Relaxed structures: Im-3m Fe(100) on F-43m HfPdSn(100)

5 cells of Fe(100) on 2 of HfPdSn(100), with [012] along [001]; the film is strained by −1.3% and −1.3% in the plane and +1.4% along its normal. The learned potential PET-MAD placed the film on the substrate, for up to three pairs of terminations. DFT then relaxed up to 6 Å on each side of the interface, with the rest of the substrate held and the rest of the film rigid, and the same atoms of each slab alone.

The strained slab of Im-3m Fe(100) alone (Fe45), relaxed in r2SCAN+rVV10:
45
Lattice="4.4555 4.4555 0 -4.4555 4.4555 0 0 0 25.6" pbc="T T F"
Fe 2.258 2.576 7.03
Fe -0.415 3.467 7.03
Fe -3.088 4.358 7.03
Fe 3.149 5.249 7.03
Fe 0.476 6.141 7.03
Fe 0.476 1.686 8.427
Fe -2.197 2.577 8.427
Fe 1.367 4.359 8.427
Fe -1.306 5.25 8.427
Fe -0.415 7.923 8.427
Fe 2.258 2.576 9.901
Fe -0.415 3.468 9.901
Fe -3.089 4.359 9.901
Fe 3.149 5.25 9.901
Fe 0.476 6.141 9.901
Fe 0.476 1.685 11.352
Fe -2.197 2.576 11.352
Fe 1.367 4.359 11.352
Fe -1.306 5.25 11.352
Fe -0.415 7.923 11.352
Fe 2.258 2.576 12.8
Fe -0.415 3.468 12.8
Fe -3.089 4.359 12.8
Fe 3.149 5.25 12.8
Fe 0.476 6.141 12.8
Fe 0.476 1.685 14.248
Fe -2.197 2.576 14.248
Fe 1.367 4.359 14.248
Fe -1.306 5.25 14.248
Fe -0.415 7.923 14.248
Fe 2.258 2.576 15.696
Fe -0.415 3.468 15.696
Fe -3.089 4.359 15.696
Fe 3.149 5.25 15.696
Fe 0.476 6.141 15.696
Fe 0.476 1.685 17.144
Fe -2.197 2.576 17.144
Fe 1.367 4.359 17.144
Fe -1.306 5.25 17.144
Fe -0.415 7.923 17.144
Fe 2.258 2.576 18.591
Fe -0.415 3.468 18.591
Fe -3.089 4.359 18.591
Fe 3.149 5.25 18.591
Fe 0.476 6.141 18.591
